Relaxed crystal structures

BaZnMoF7 (P21/c), relaxed in r2SCAN+U:
{"group": "P2_1/c", "cell": {"a": 5.665, "b": 10.07, "c": 9.752, "beta": 92.71}, "sites": [["Ba", "4e", 0.2383, 0.1768, 0.0049], ["Zn", "4e", 0.1883, 0.6062, 0.8081], ["Mo", "4e", 0.3053, 0.6099, 0.1829], ["F", "4e", 0.0084, 0.7111, 0.2455], ["F", "4e", 0.0995, 0.5409, 0.6282], ["F", "4e", 0.133, 0.0626, 0.6216], ["F", "4e", 0.2418, 0.7, 0.9915], ["F", "4e", 0.3712, 0.0484, 0.3805], ["F", "4e", 0.3971, 0.538, 0.3723], ["F", "4e", 0.477, 0.7169, 0.7461]]}

ZnMoF5 (C2/c), relaxed in r2SCAN+U:
{"group": "C2/c", "cell": {"a": 8.565, "b": 6.448, "c": 7.668, "beta": 115.15}, "sites": [["Mo", "4a", 0, 0, 0], ["Zn", "4e", 0, 0.5155, 0.25], ["F", "4e", 0, 0.8725, 0.25], ["F", "8f", -0.0313, 0.308, 0.0448], ["F", "8f", 0.2576, 1.0618, 0.1498]]}

MoF3 (P6322), relaxed in r2SCAN+U:
{"group": "P6_322", "cell": {"a": 5.03, "c": 4.954}, "sites": [["Mo", "2c", "1/3", "2/3", 0.25], ["F", "6g", 0.3421, 0, 0]]}

MoF3 (R32), relaxed in r2SCAN+U:
{"group": "R32", "cell": {"a": 4.987, "c": 16.335}, "sites": [["Mo", "6c", 0, 0, 0.089], ["F", "9d", 0.2988, 0, 0], ["F", "9e", 0.6542, 0, 0.5]]}

ZnMo2F8 (P-1), relaxed in r2SCAN+U:
{"group": "P-1", "cell": {"a": 5.869, "b": 4.943, "c": 5.864, "alpha": 92.82, "beta": 67.44, "gamma": 90.12}, "sites": [["Mo", "1a", 0, 0, 0], ["Mo", "1e", 0.5, 0.5, 0], ["Zn", "1f", 0.5, 0, 0.5], ["F", "2i", 0.1834, 0.2758, 0.141], ["F", "2i", 0.6297, 0.2438, 0.6927], ["F", "2i", 0.1742, 0.1757, 0.6713], ["F", "2i", 0.6726, 0.2384, 0.1597]]}

MoF4 (Fdd2), relaxed in r2SCAN+U:
{"group": "Fdd2", "cell": {"a": 9.429, "b": 9.933, "c": 6.046}, "sites": [["Mo", "8a", 0, 0, 0], ["F", "16b", 0.1384, 0.1606, 0.0007], ["F", "16b", 0.1183, 0.913, 0.1975]]}
